Relaxed structures: Fd-3m TiW(110) [bcc (110)] on Imma Zn2SnO4(100) [spinel (110)]

2 cells of TiW(110) on 1 of Zn2SnO4(100), with [001] along [010]; the film is strained by −1.7% and −3.4% in the plane and +2.8% along its normal. The learned potential PET-MAD placed the film on the substrate, for up to three pairs of terminations. DFT then relaxed up to 6 Å on each side of the interface, with the rest of the substrate held and the rest of the film rigid, and the same atoms of each slab alone.

The interface (64 O, 16 Sn, 24 Ti, 24 W and 32 Zn atoms), relaxed in r2SCAN+rVV10:
160
Lattice="6.236 0 0 0 8.6596 0 0 0 50.4" pbc="T T F"
O 4.678 8.449 6.764
O 1.559 8.485 6.807
Zn 4.679 6.546 6.969
Sn 0.044 0.073 8.042
Sn 3.076 0.074 8.04
O 3.232 6.504 8.187
O 6.124 6.5 8.187
O 0.079 2.069 8.274
O 3.04 2.07 8.273
Zn 4.679 2.835 8.634
Zn 1.561 5.753 8.555
O 4.678 8.624 9.518
Zn 1.561 2.143 9.628
O 1.56 8.603 9.561
O 1.56 4.321 9.845
O 4.676 4.372 9.845
Zn 4.676 6.604 9.79
Zn 4.676 1.171 11.157
O 0.1 2.283 11.22
O 3.015 2.283 11.22
Sn 3.12 4.318 11.238
Sn 6.234 4.318 11.237
O 3.209 6.367 11.222
O 6.143 6.367 11.221
Zn 1.559 7.493 11.192
O 1.559 4.324 12.62
O 4.677 4.335 12.62
Zn 1.559 2.165 12.717
Zn 4.677 6.495 12.717
O 1.559 0.006 12.814
O 4.677 8.654 12.814
Sn 0 0 14.213
Sn 3.118 0 14.213
O 0.106 2.038 14.213
O 3.013 2.038 14.213
Zn 4.677 3.108 14.213
Zn 1.559 5.552 14.213
O 3.224 6.622 14.213
O 6.13 6.622 14.213
O 1.559 0.006 15.612
O 4.677 8.654 15.612
Zn 1.559 2.165 15.709
Zn 4.677 6.495 15.709
O 1.559 4.324 15.806
O 4.677 4.335 15.806
Zn 4.677 1.222 17.205
O 0.106 2.292 17.205
O 3.013 2.292 17.205
Sn 0 4.33 17.205
Sn 3.118 4.33 17.205
O 3.224 6.368 17.205
O 6.13 6.368 17.205
Zn 1.559 7.438 17.205
O 1.559 4.324 18.605
O 4.677 4.335 18.605
Zn 1.559 2.165 18.701
Zn 4.677 6.495 18.701
O 1.559 0.006 18.799
O 4.677 8.654 18.799
Sn 0 0 20.198
Sn 3.118 0 20.198
O 0.106 2.038 20.198
O 3.013 2.038 20.198
Zn 4.677 3.108 20.198
Zn 1.559 5.552 20.198
O 3.224 6.622 20.198
O 6.13 6.622 20.198
O 1.559 0.006 21.597
O 4.677 8.654 21.597
Zn 1.559 2.165 21.694
Zn 4.677 6.495 21.694
O 1.559 4.324 21.791
O 4.677 4.335 21.791
Zn 4.677 1.222 23.19
O 0.106 2.292 23.19
O 3.013 2.292 23.19
Sn 0 4.33 23.19
Sn 3.118 4.33 23.19
O 3.224 6.368 23.19
O 6.13 6.368 23.19
Zn 1.559 7.438 23.19
O 1.559 4.324 24.589
O 4.677 4.335 24.589
Zn 1.559 2.165 24.686
Zn 4.677 6.495 24.686
O 1.559 0.006 24.783
O 4.677 8.654 24.783
O 0.092 2.058 26.107
O 3.047 2.054 26.122
Zn 4.692 3.089 26.131
Zn 1.55 5.581 26.142
O 6.154 6.645 26.128
Sn 0.009 0.028 26.2
Sn 3.114 0.01 26.228
O 3.241 6.609 26.28
Zn 1.575 2.258 27.497
O 1.551 0.143 27.563
Zn 4.779 6.437 27.566
O 4.686 8.63 27.635
O 1.484 4.318 27.716
O 4.738 4.3 27.709
O 0.096 2.297 29.039
Sn 3.111 4.456 29.018
O 3.048 2.337 29.103
O 5.972 6.262 29.102
Sn 6.22 4.288 29.17
Zn 4.691 1.167 29.4
Zn 1.556 1.437 30.088
Zn 0.159 7.733 30.147
O 1.353 4.238 30.964
O 4.944 4.259 30.978
O 3.181 7.003 31.301
Ti 3.081 4.986 31.994
Ti 3.166 0.602 32.154
W 0.055 0.666 32.221
Ti 4.711 2.774 32.23
W 0.06 5.045 32.413
Ti 4.743 7.186 32.37
W 1.594 2.745 32.475
W 1.564 7.19 32.488
Ti 1.612 0.665 34.6
W 4.703 0.684 34.581
Ti 0.039 2.835 34.579
W 3.174 2.823 34.553
Ti 1.627 5.014 34.586
W 4.705 5.008 34.587
Ti 0.022 7.171 34.668
W 3.179 7.169 34.667
Ti 4.713 2.838 36.85
W 0.044 0.686 36.897
Ti 3.168 0.687 36.908
W 1.607 2.836 36.882
W 0.057 4.998 36.905
Ti 3.179 4.997 36.879
W 1.601 7.178 36.914
Ti 4.729 7.168 36.903
Ti 1.605 0.676 39.204
W 4.726 0.676 39.205
Ti 0.054 2.841 39.205
W 3.166 2.843 39.204
Ti 1.605 5.006 39.204
W 4.726 5.006 39.205
Ti 0.054 7.171 39.205
W 3.166 7.172 39.204
W 0.061 0.676 41.511
Ti 3.16 0.675 41.47
W 1.597 2.84 41.512
Ti 4.737 2.841 41.469
W 0.061 5.006 41.511
Ti 3.16 5.005 41.47
W 1.597 7.17 41.512
Ti 4.737 7.171 41.469
W 4.726 0.67 43.623
W 3.165 2.837 43.626
W 4.726 5 43.623
W 3.165 7.166 43.626
Ti 1.627 0.672 43.824
Ti 0.031 2.836 43.823
Ti 1.627 5.002 43.824
Ti 0.031 7.166 43.823

The strained slab of Fd-3m TiW(110) [bcc (110)] alone (24 Ti and 24 W atoms), relaxed in r2SCAN+rVV10:
48
Lattice="6.236 0 0 0 8.6596 0 0 0 25.6" pbc="T T F"
Ti 3.169 0.736 6.969
Ti 4.814 2.901 6.97
Ti 3.169 5.066 6.969
Ti 4.814 7.231 6.97
W 0.123 0.736 7.21
W 1.623 2.901 7.211
W 0.123 5.066 7.21
W 1.623 7.231 7.211
W 4.758 0.737 9.332
W 3.225 2.902 9.332
W 4.758 5.066 9.332
W 3.225 7.231 9.332
Ti 1.657 0.737 9.367
Ti 0.089 2.901 9.368
Ti 1.657 5.066 9.367
Ti 0.089 7.231 9.368
W 0.087 0.737 11.648
Ti 3.23 0.737 11.61
W 1.66 2.902 11.648
Ti 4.753 2.902 11.61
W 0.087 5.067 11.648
Ti 3.23 5.067 11.61
W 1.66 7.232 11.648
Ti 4.753 7.232 11.61
Ti 1.65 0.736 13.948
W 4.771 0.737 13.949
Ti 0.099 2.901 13.949
W 3.211 2.903 13.948
Ti 1.65 5.066 13.948
W 4.771 5.066 13.949
Ti 0.099 7.231 13.949
W 3.211 7.233 13.948
Ti 3.205 0.735 16.214
Ti 4.781 2.901 16.213
Ti 3.205 5.065 16.214
Ti 4.781 7.231 16.213
W 0.106 0.737 16.255
W 1.641 2.901 16.256
W 0.106 5.066 16.255
W 1.641 7.23 16.256
W 4.771 0.73 18.367
W 3.209 2.897 18.37
W 4.771 5.06 18.367
W 3.209 7.227 18.37
Ti 1.672 0.732 18.568
Ti 0.076 2.896 18.567
Ti 1.672 5.062 18.568
Ti 0.076 7.226 18.567

The interface (64 O, 16 Sn, 24 Ti, 24 W and 32 Zn atoms), relaxed in r2SCAN+rVV10:
160
Lattice="6.236 0 0 0 8.6596 0 0 0 51.2" pbc="T T F"
O 6.038 6.796 6.651
O 0.669 1.798 6.844
Sn 0.138 8.655 7.284
Zn 0.736 5.498 7.439
O 4.754 8.602 8.442
Zn 1.648 1.905 8.526
O 1.656 8.512 8.546
O 1.516 4.312 8.568
O 4.718 4.628 8.635
Zn 4.628 6.718 8.735
Zn 4.685 1.179 9.944
O 3.034 2.311 9.878
Sn 3.134 4.346 9.931
O 0.119 2.265 9.998
Sn 6.201 4.283 10.049
O 6.176 6.345 10.08
O 3.19 6.373 10.081
Zn 1.556 7.447 10.108
O 1.583 4.298 11.38
O 4.642 4.304 11.422
Zn 1.571 2.182 11.512
O 1.563 0.047 11.645
Zn 4.68 6.451 11.559
O 4.673 8.648 11.614
Sn 0 0 13.012
Sn 3.118 0 13.012
O 0.106 2.038 13.012
O 3.013 2.038 13.012
Zn 4.677 3.108 13.012
Zn 1.559 5.552 13.012
O 3.224 6.622 13.012
O 6.13 6.622 13.012
O 1.559 0.006 14.412
O 4.677 8.654 14.412
Zn 1.559 2.165 14.508
Zn 4.677 6.495 14.508
O 1.559 4.324 14.605
O 4.677 4.335 14.605
Zn 4.677 1.222 16.005
O 0.106 2.292 16.005
O 3.013 2.292 16.005
Sn 0 4.33 16.005
Sn 3.118 4.33 16.005
O 3.224 6.368 16.005
O 6.13 6.368 16.005
Zn 1.559 7.438 16.005
O 1.559 4.324 17.404
O 4.677 4.335 17.404
Zn 1.559 2.165 17.501
Zn 4.677 6.495 17.501
O 1.559 0.006 17.598
O 4.677 8.654 17.598
Sn 0 0 18.997
Sn 3.118 0 18.997
O 0.106 2.038 18.997
O 3.013 2.038 18.997
Zn 4.677 3.108 18.997
Zn 1.559 5.552 18.997
O 3.224 6.622 18.997
O 6.13 6.622 18.997
O 1.559 0.006 20.396
O 4.677 8.654 20.396
Zn 1.559 2.165 20.493
Zn 4.677 6.495 20.493
O 1.559 4.324 20.59
O 4.677 4.335 20.59
Zn 4.677 1.222 21.989
O 0.106 2.292 21.989
O 3.013 2.292 21.989
Sn 0 4.33 21.989
Sn 3.118 4.33 21.989
O 3.224 6.368 21.989
O 6.13 6.368 21.989
Zn 1.559 7.438 21.989
O 1.559 4.324 23.388
O 4.677 4.335 23.388
Zn 1.559 2.165 23.485
Zn 4.677 6.495 23.485
O 1.559 0.006 23.582
O 4.677 8.654 23.582
Sn 0 0 24.981
Sn 3.118 0 24.981
O 0.106 2.038 24.981
O 3.013 2.038 24.981
Zn 4.677 3.108 24.981
Zn 1.559 5.552 24.981
O 3.224 6.622 24.981
O 6.13 6.622 24.981
O 1.552 0.04 26.36
Zn 1.533 2.207 26.432
Zn 4.702 6.453 26.434
O 4.686 8.62 26.374
O 1.508 4.319 26.596
O 4.74 4.34 26.597
O 3.054 2.28 27.91
Sn 3.126 4.323 27.882
O 3.196 6.37 27.916
Zn 4.661 1.138 28.038
O 0.037 2.299 28.027
O 6.197 6.351 28.03
Zn 1.577 7.487 27.953
Sn 0.009 4.324 28.124
Zn 1.555 1.932 29.257
Zn 4.715 6.738 29.278
O 1.687 4.069 29.401
O 4.575 4.579 29.402
O 1.569 0.042 29.461
O 4.554 8.62 29.574
Zn 3.165 4.391 30.862
Sn 2.98 8.441 30.866
O 5.262 2.447 31.902
O 0.454 5.529 31.909
Ti 5.183 0.715 32.917
Ti 0.525 7.225 32.922
Ti 0.542 2.848 33.008
Ti 5.149 5.049 32.96
W 3.612 2.859 33.092
W 2.042 5.047 33.147
W 3.582 7.15 33.194
W 2.112 0.753 33.289
W 5.192 7.19 35.338
W 0.475 0.71 35.367
Ti 3.641 0.701 35.392
Ti 2.047 2.883 35.383
W 5.182 2.87 35.36
W 0.482 5.039 35.37
Ti 3.639 5.024 35.371
Ti 2.044 7.195 35.392
W 2.06 0.704 37.672
Ti 5.186 0.707 37.653
Ti 0.496 2.871 37.667
W 3.618 2.87 37.666
W 2.064 5.037 37.667
Ti 5.185 5.035 37.661
Ti 0.491 7.197 37.652
W 3.619 7.2 37.675
W 0.502 0.705 39.973
Ti 3.616 0.704 39.973
Ti 2.065 2.869 39.974
W 5.177 2.871 39.972
W 0.502 5.034 39.973
Ti 3.616 5.034 39.973
Ti 2.065 7.199 39.974
W 5.177 7.2 39.972
Ti 5.171 0.703 42.239
Ti 0.512 2.869 42.238
Ti 5.171 5.033 42.239
Ti 0.512 7.199 42.238
W 2.072 0.704 42.28
W 3.608 2.868 42.281
W 2.072 5.034 42.28
W 3.608 7.198 42.281
W 0.501 0.698 44.392
W 5.176 2.865 44.395
W 0.501 5.028 44.392
W 5.176 7.194 44.395
Ti 3.638 0.7 44.593
Ti 2.042 2.864 44.592
Ti 3.638 5.03 44.593
Ti 2.042 7.194 44.592
